Relaxed structures: Fd-3m HfMo2(111) on P63/mmc Ti2InN(0001)

1 cell of HfMo2(111) on 3 of Ti2InN(0001), with [1-10] along [1-100]; the film is strained by −0.4% and −0.4% in the plane and +0.3% along its normal. The learned potential PET-MAD placed the film on the substrate, for up to three pairs of terminations. DFT then relaxed up to 6 Å on each side of the interface, with the rest of the substrate held and the rest of the film rigid, and the same atoms of each slab alone.

The interface (6 Hf, 6 In, 12 Mo, 6 N and 12 Ti atoms), relaxed in r2SCAN+rVV10:
42
Lattice="0 5.3086 0 -4.5974 -2.6543 0 0 0 38.4" pbc="T T F"
In -3.073 1.757 6.696
In -0.008 1.757 6.696
In -1.541 4.412 6.696
Ti -1.536 0.88 9.151
Ti -3.068 3.534 9.151
Ti -0.004 3.534 9.151
N -3.069 -0.003 10.261
N -1.537 2.651 10.261
N -0.004 5.306 10.261
Ti -3.068 1.766 11.363
Ti -0.003 1.766 11.363
Ti -1.536 4.42 11.363
In -3.065 -1.77 13.719
In -1.532 0.885 13.719
In 0 3.539 13.719
Ti -4.565 -0.908 16.103
Ti -3.06 1.807 16.102
Ti -1.565 4.404 16.104
N -3.063 -0.017 17.179
N -4.582 2.661 17.179
N -1.543 2.658 17.179
Ti -4.597 0.885 18.24
Ti -1.532 0.88 18.267
Ti -3.063 3.536 18.62
Mo -0.783 -0.437 20.588
Mo -3.055 0.89 20.588
Mo -0.769 2.191 20.589
Hf -3.07 3.534 22.154
Mo -0.005 3.536 22.763
Hf -1.537 0.88 23.277
Mo -3.835 -0.447 24.92
Mo -3.834 2.211 24.924
Mo -1.538 3.535 24.919
Hf -1.535 0.884 26.555
Mo -3.069 -1.771 27.098
Hf -0.002 3.542 27.625
Mo -4.596 -1.769 29.26
Mo -2.299 -0.444 29.256
Mo -2.297 2.212 29.253
Hf -4.591 0.888 30.867
Mo -1.526 0.882 31.389
Hf -3.061 -1.766 31.806

The strained slab of Fd-3m HfMo2(111) alone (6 Hf and 12 Mo atoms), relaxed in r2SCAN+rVV10:
18
Lattice="0 5.3086 0 -4.5974 -2.6543 0 0 0 25.6" pbc="T T F"
Mo -0.748 -0.372 7.19
Mo -2.995 0.818 7.205
Mo -0.864 2.181 7.185
Hf -3.066 3.53 8.711
Mo -4.594 0.883 9.292
Hf -1.534 0.878 9.827
Mo -3.831 -0.451 11.462
Mo -3.829 2.213 11.46
Mo -1.536 3.535 11.464
Hf -1.533 0.882 13.115
Mo -3.067 3.536 13.658
Hf 0 3.54 14.185
Mo -4.594 -1.771 15.82
Mo -2.297 -0.445 15.816
Mo -2.295 2.21 15.813
Hf -4.589 0.886 17.428
Mo -1.524 0.881 17.949
Hf -3.059 3.541 18.367

The interface (6 Hf, 6 In, 12 Mo, 6 N and 12 Ti atoms), relaxed in r2SCAN+rVV10:
42
Lattice="0 5.3086 0 -4.5974 -2.6543 0 0 0 38.4" pbc="T T F"
In -3.073 1.757 6.786
In -0.008 1.757 6.786
In -1.541 4.412 6.786
Ti -1.536 0.88 9.241
Ti -3.068 3.534 9.241
Ti -0.004 3.534 9.241
N -3.069 -0.003 10.351
N -1.537 2.651 10.351
N -0.004 5.306 10.351
Ti -3.068 1.766 11.453
Ti -0.003 1.766 11.453
Ti -1.536 4.42 11.453
In -3.065 -1.77 13.809
In -1.532 0.885 13.809
In 0 3.539 13.809
Ti -3.065 1.766 16.168
Ti -0.001 1.769 16.2
Ti -1.532 4.421 16.189
N -3.049 0.003 17.278
N -1.542 2.663 17.277
N -0.004 5.291 17.277
Ti -4.536 0.878 18.458
Ti -1.555 0.936 18.453
Ti -3.098 3.488 18.453
Hf -1.538 -0.876 20.724
Mo -3.07 1.776 20.726
Hf -0.006 1.777 21.448
Mo -2.316 0.466 23.116
Mo -4.584 1.778 23.118
Mo -2.314 3.09 23.116
Hf -0.007 1.778 24.729
Mo -1.536 -0.876 25.297
Hf -3.072 1.777 25.84
Mo -3.07 -0.886 27.46
Mo -0.776 0.453 27.464
Mo -0.767 3.105 27.458
Hf -3.07 1.776 29.078
Mo -0.004 1.775 29.644
Hf -1.536 -0.88 30.164
Mo -3.66 0.398 31.708
Mo -1.597 1.957 31.717
Mo -3.953 2.947 31.722

The strained slab of Fd-3m HfMo2(111) alone (6 Hf and 12 Mo atoms), relaxed in r2SCAN+rVV10:
18
Lattice="0 5.3086 0 -4.5974 -2.6543 0 0 0 25.6" pbc="T T F"
Hf -1.544 -0.872 7.19
Mo -3.074 1.781 7.634
Hf -0.009 1.776 8.202
Mo -2.304 0.449 9.768
Mo -2.304 3.111 9.766
Mo -0.01 4.434 9.767
Hf -0.007 1.781 11.392
Mo -1.538 -0.875 11.926
Hf -3.071 1.78 12.491
Mo -3.07 -0.882 14.11
Mo -0.776 0.456 14.115
Mo -0.767 3.109 14.108
Hf -3.07 1.779 15.728
Mo -0.003 1.779 16.294
Hf -1.535 -0.877 16.814
Mo -3.659 0.402 18.358
Mo -1.596 1.96 18.367
Mo -3.952 2.95 18.372
